Relaxed structures: BaCo3NiO8

In BaCo3NiO8, one Ni atom in 4 was replaced by Cu, Rh or Ir. All runs used one cell of 52 atoms, in which the atoms and the lattice relaxed.

BaCo3NiO8 (R-3m), spin-polarized, relaxed in r2SCAN:
{"group": "R-3m", "cell": {"a": 5.599, "c": 18.624}, "sites": [["Ba", "3a", 0, 0, 0], ["Co", "9d", 0, 0.5, 0.5], ["Ni", "3b", 0, 0, 0.5], ["O", "6c", 0, 0, 0.217], ["O", "18h", 0.0022, 0.5011, 0.2184]]}

BaCo3NiO8 (R-3m), spin-polarized, relaxed in PBEsol:
{"group": "R-3m", "cell": {"a": 5.607, "c": 18.318}, "sites": [["Ba", "3a", 0, 0, 0], ["Co", "9d", 0, 0.5, 0.5], ["Ni", "3b", 0, 0, 0.5], ["O", "6c", 0, 0, 0.2173], ["O", "18h", 0.0007, 0.5004, 0.2188]]}

BaCo3NiO8 (R-3m), spin-polarized, relaxed in r2SCAN+rVV10:
{"group": "R-3m", "cell": {"a": 5.583, "c": 18.503}, "sites": [["Ba", "3a", 0, 0, 0], ["Co", "9d", 0, 0.5, 0.5], ["Ni", "3b", 0, 0, 0.5], ["O", "6c", 0, 0, 0.2175], ["O", "18h", 0.0026, 0.5013, 0.2188]]}

Cu substituting for Ni in BaCo3NiO8 (R-3m), 1 in 4, spin-polarized, relaxed in r2SCAN:
{"group": "R-3m", "cell": {"a": 11.217, "c": 18.73}, "sites": [["Ba", "3b", 0, 0, 0.5], ["Ba", "9d", 0, 0.5, 0.5], ["Co", "18f", 0, 0.2513, 0], ["Co", "18h", 0.0837, 0.1674, 0.6664], ["Cu", "3a", 0, 0, 0], ["Ni", "9e", 0, 0.5, 0], ["O", "6c", 0, 0, 0.2858], ["O", "18h", 0.0004, 0.5002, 0.2818], ["O", "18h", 0.0842, 0.1683, 0.3851], ["O", "18h", 0.0877, 0.1754, 0.948], ["O", "36i", 0.0013, 0.2496, 0.282]]}

Cu substituting for Ni in BaCo3NiO8 (R-3m), 1 in 4, spin-polarized, relaxed in PBEsol:
{"group": "R-3m", "cell": {"a": 11.241, "c": 18.442}, "sites": [["Ba", "3b", 0, 0, 0.5], ["Ba", "9d", 0, 0.5, 0.5], ["Co", "18f", 0, 0.2511, 0], ["Co", "18h", 0.0832, 0.1664, 0.6664], ["Cu", "3a", 0, 0, 0], ["Ni", "9e", 0, 0.5, 0], ["O", "6c", 0, 0, 0.2833], ["O", "18h", 0.0008, 0.5004, 0.2825], ["O", "18h", 0.0834, 0.1668, 0.3854], ["O", "18h", 0.0881, 0.1762, 0.9473], ["O", "36i", 0.0002, 0.2492, 0.2817]]}

Cu substituting for Ni in BaCo3NiO8 (R-3m), 1 in 4, spin-polarized, relaxed in r2SCAN+rVV10:
{"group": "R-3m", "cell": {"a": 11.183, "c": 18.614}, "sites": [["Ba", "3b", 0, 0, 0.5], ["Ba", "9d", 0, 0.5, 0.5], ["Co", "18f", 0, 0.2513, 0], ["Co", "18h", 0.0837, 0.1674, 0.6664], ["Cu", "3a", 0, 0, 0], ["Ni", "9e", 0, 0.5, 0], ["O", "6c", 0, 0, 0.2853], ["O", "18h", 0.0003, 0.5001, 0.2811], ["O", "18h", 0.0842, 0.1685, 0.3855], ["O", "18h", 0.0876, 0.1752, 0.9477], ["O", "36i", 0.0014, 0.2497, 0.2817]]}

Rh substituting for Ni in BaCo3NiO8 (R-3m), 1 in 4, spin-polarized, relaxed in PBEsol:
{"group": "R-3m", "cell": {"a": 11.276, "c": 18.393}, "sites": [["Ba", "3b", 0, 0, 0.5], ["Ba", "9d", 0, 0.5, 0.5], ["Co", "18f", 0, 0.2538, 0], ["Co", "18h", 0.0833, 0.1665, 0.6671], ["Ni", "9e", 0, 0.5, 0], ["O", "6c", 0, 0, 0.2836], ["O", "18h", 0.0013, 0.5007, 0.2826], ["O", "18h", 0.0832, 0.1664, 0.3849], ["O", "18h", 0.0882, 0.1765, 0.9475], ["O", "36i", 0.0014, 0.2495, 0.2811], ["Rh", "3a", 0, 0, 0]]}

Rh substituting for Ni in BaCo3NiO8 (R-3m), 1 in 4, spin-polarized, relaxed in r2SCAN+rVV10 (doubtful):
{"group": "R-3m", "cell": {"a": 11.233, "c": 18.577}, "sites": [["Ba", "3b", 0, 0, 0.5], ["Ba", "9d", 0, 0.5, 0.5], ["Co", "18f", 0, 0.2535, 0], ["Co", "18h", 0.083, 0.166, 0.667], ["Ni", "9e", 0, 0.5, 0], ["O", "6c", 0, 0, 0.283], ["O", "18h", 0.002, 0.501, 0.2829], ["O", "18h", 0.0838, 0.1676, 0.385], ["O", "18h", 0.0876, 0.1753, 0.9471], ["O", "36i", 0.0024, 0.2501, 0.2813], ["Rh", "3a", 0, 0, 0]]}

Ir substituting for Ni in BaCo3NiO8 (R-3m), 1 in 4, spin-polarized, relaxed in r2SCAN:
{"group": "R-3m", "cell": {"a": 11.273, "c": 18.703}, "sites": [["Ba", "3b", 0, 0, 0.5], ["Ba", "9d", 0, 0.5, 0.5], ["Co", "18f", 0, 0.254, 0], ["Co", "18h", 0.0829, 0.1658, 0.667], ["Ir", "3a", 0, 0, 0], ["Ni", "9e", 0, 0.5, 0], ["O", "6c", 0, 0, 0.2832], ["O", "18h", 0.0019, 0.501, 0.2835], ["O", "18h", 0.0837, 0.1674, 0.3845], ["O", "18h", 0.0872, 0.1743, 0.9466], ["O", "36i", 0.0022, 0.2502, 0.2818]]}

Ir substituting for Ni in BaCo3NiO8 (R-3m), 1 in 4, spin-polarized, relaxed in r2SCAN+rVV10:
{"group": "R-3m", "cell": {"a": 11.239, "c": 18.589}, "sites": [["Ba", "3b", 0, 0, 0.5], ["Ba", "9d", 0, 0.5, 0.5], ["Co", "18f", 0, 0.254, 0], ["Co", "18h", 0.0829, 0.1659, 0.6669], ["Ir", "3a", 0, 0, 0], ["Ni", "9e", 0, 0.5, 0], ["O", "6c", 0, 0, 0.2828], ["O", "18h", 0.0019, 0.501, 0.2828], ["O", "18h", 0.0838, 0.1676, 0.3849], ["O", "18h", 0.0871, 0.1743, 0.9462], ["O", "36i", 0.0024, 0.2502, 0.2814]]}
